Relaxed surfaces of CAlKSi3S6 (R3m)

Miller indices refer to the conventional cell with roughly a = 6.8 Å, c = 16.9 Å. A slab's termination, or an adsorbate's site, needn't be the most stable one. Unless it was free, the lattice is the bulk crystal's, which may come from another functional.

A (11-20) slab (4 Al, 4 C, 4 K, 24 S and 12 Si atoms), relaxed in r2SCAN+rVV10:
48
Lattice="6.8744 0 0 0.2376 9.6346 0 0 0 29.2823" pbc="T T F"
S 1.774 2.502 7.566
S 5.372 2.377 7.813
Si 3.532 3.167 8.315
S 3.802 9.535 9.401
Al 1.658 1.076 9.527
S 3.577 4.91 9.463
Si 5.339 1.027 9.639
K 0.14 4.87 9.644
C 6.872 0.133 9.815
S 5.367 7.298 11.065
S 1.782 2.559 11.231
S 1.996 7.283 11.177
Si 7.082 8.556 11.16
S 5.252 2.497 11.303
Si 3.509 3.723 11.4
K 3.459 0.042 12.931
S 0.228 4.781 12.95
C 3.524 4.865 12.944
Si 1.932 6.013 12.941
Al 5.26 6.049 12.926
S 0.013 0.106 12.995
S 1.788 2.489 14.51
Si 3.512 3.701 14.54
S 5.315 2.479 14.591
S 1.996 7.296 14.692
Si 7.068 8.519 14.742
S 5.344 7.307 14.772
C 6.842 0.048 16.338
Si 5.25 1.196 16.341
S 3.569 4.923 16.288
S 3.784 9.598 16.333
Al 1.704 1.232 16.356
K 0.14 4.859 16.351
Si 7.065 8.541 17.882
S 1.934 7.314 17.979
S 5.314 2.466 18.105
Si 3.526 3.739 18.123
S 5.338 7.377 18.051
S 1.811 2.481 18.218
C 3.553 4.95 19.468
K 3.458 0.053 19.638
Si 2.02 5.845 19.643
S 0.021 0.093 19.82
Al 5.214 5.894 19.755
S 0.246 4.718 19.882
Si 0.214 7.985 20.967
S 2.053 7.195 21.469
S 5.33 7.319 21.716

A (10-14) slab (3 Al, 3 C, 3 K, 18 S and 9 Si atoms), relaxed in r2SCAN+rVV10 with the first 18 atoms held:
36
Lattice="6.7546 0 0 0 9.6376 0 0 0 26.012" pbc="T T F"
Si 3.377 6.001 11.241
S 1.636 7.304 11.216
S 5.119 7.304 11.216
S 1.795 2.528 11.314
S 4.959 2.528 11.314
Al 0 1.214 11.36
S 3.377 4.746 12.923
S 3.377 0.108 12.988
K 0 4.847 12.994
Si 1.606 8.484 13.043
Si 5.149 8.484 13.043
C 0 9.622 13.055
Si 0 1.098 14.677
S 1.742 2.401 14.652
S 5.013 2.401 14.652
S 1.582 7.262 14.75
S 5.173 7.262 14.75
Al 3.377 5.948 14.796
S 1.778 2.688 7.769
S 4.976 2.688 7.769
Si 0 1.802 8.296
S 0 0.01 9.275
S 0 5.081 9.529
K 3.377 0.113 9.696
Si 1.836 3.909 9.696
Si 4.918 3.909 9.696
C 3.377 4.88 9.765
C 3.377 4.661 16.231
K 3.377 0.069 16.387
Si 1.861 3.742 16.443
Si 4.894 3.742 16.443
S 0 4.912 16.432
S 0 9.55 16.475
Al 0 1.717 17.715
S 1.87 2.578 18.272
S 4.885 2.578 18.272

A (20-25) slab (5 Al, 5 C, 5 K, 30 S and 15 Si atoms), relaxed in r2SCAN+rVV10 with the first 24 atoms held:
60
Lattice="6.7546 0 0 -3.3773 14.9416 0 0 0 28.1309" pbc="T T F"
Si 0 13.56 12.213
Si 1.772 6.183 12.322
Si 4.983 6.183 12.322
S -1.742 14.834 12.489
S 1.742 14.834 12.489
C 3.377 7.287 12.594
S 0 7.423 12.558
Al 0 3.312 13.444
S 0 11.952 13.562
S 1.795 4.601 13.702
S 4.959 4.601 13.702
K 3.377 12.034 13.653
Si 3.377 7.998 14.429
Si 1.606 0.621 14.538
Si 5.149 0.621 14.538
S -1.636 9.272 14.705
S 1.636 9.272 14.705
C 0 1.725 14.811
S 3.377 1.86 14.775
Al 0 12.691 15.661
S 3.377 6.389 15.778
K 0 6.472 15.87
S -1.795 13.98 15.918
S 1.795 13.98 15.918
S -1.608 11.164 8.028
S 1.608 11.164 8.028
Si 3.377 10.16 8.357
S 3.377 8.18 8.846
K 0 8.224 9.299
Si 0 4.277 10.057
Si -1.549 11.885 10.187
Si 1.549 11.885 10.187
S 1.767 5.49 10.261
S 4.988 5.49 10.261
S 3.377 13.064 10.337
C 0 12.791 10.522
Al 3.377 8.806 11.226
S 0 2.55 11.255
S -1.603 10.115 11.364
S 1.603 10.115 11.364
K 3.377 2.611 11.52
Si 0 2.398 16.638
C 0 10.998 16.665
Si -1.595 10.056 16.756
Si 1.595 10.056 16.756
S 1.722 3.617 16.96
S 5.032 3.617 16.96
S 3.377 11.309 16.988
Al 3.377 7.243 17.892
K 3.377 1.006 18.106
S 0 0.839 18.16
S -1.582 8.564 18.244
S 1.582 8.564 18.244
C 3.377 5.543 18.872
Si 1.835 4.609 18.953
Si 4.919 4.609 18.953
S 0 5.789 19.152
Al 0 2.34 19.751
S 1.855 3.105 20.503
S 4.9 3.105 20.503

A (10-17) slab (5 Al, 5 C, 5 K, 30 S and 15 Si atoms), relaxed in r2SCAN+rVV10 with the first 24 atoms held:
60
Lattice="6.7546 0 0 -3.3773 14.7767 0 0 0 28.3213" pbc="T T F"
S 3.377 4.591 12.276
K 0 4.705 12.321
S -1.742 12.085 12.262
S 1.742 12.085 12.262
Si 0 10.823 12.589
S 3.377 0.094 13.418
S -1.582 7.463 13.468
S 1.582 7.463 13.468
C 3.377 14.766 13.511
Al 3.377 6.195 13.818
Si -1.772 13.658 13.765
Si 1.772 13.658 13.765
S 1.742 2.712 14.503
S 5.013 2.712 14.503
S 0 9.994 14.518
K 3.377 10.109 14.562
Si 0 1.45 14.83
S 0 5.498 15.659
S -1.795 12.866 15.709
S 1.795 12.866 15.709
C 3.377 5.393 15.752
Si 1.772 4.284 16.006
Si 4.983 4.284 16.006
Al 0 11.599 16.059
S 1.769 1.451 7.732
S 4.985 1.451 7.732
Si 0 0.686 8.449
S 0 4.176 9.014
C 3.377 4.015 9.258
Si 1.835 3.059 9.351
Si 4.92 3.059 9.351
S 3.377 13.879 9.755
S 1.628 6.763 10.017
S 5.127 6.763 10.017
K 0 14.009 10.077
Si 3.377 5.545 10.348
S 1.782 1.932 11.179
S 4.973 1.932 11.179
S 3.377 9.531 11.197
C 0 9.367 11.446
Si -1.56 8.353 11.512
Si 1.56 8.353 11.512
Al 0 0.702 11.554
K 3.377 0.613 16.654
S 0 0.569 16.804
S -1.661 8.101 16.86
S 1.661 8.101 16.86
Si 3.377 6.857 17.065
Al 0 2.503 17.702
C 0 10.704 17.795
S 3.377 11.009 17.942
S 1.836 3.536 18.039
S 4.919 3.536 18.039
Si -1.519 9.875 18.236
Si 1.519 9.875 18.236
K 0 6.434 19.021
S 3.377 6.129 19.148
Al 3.377 8.186 19.892
S -1.521 9.167 20.294
S 1.521 9.167 20.294
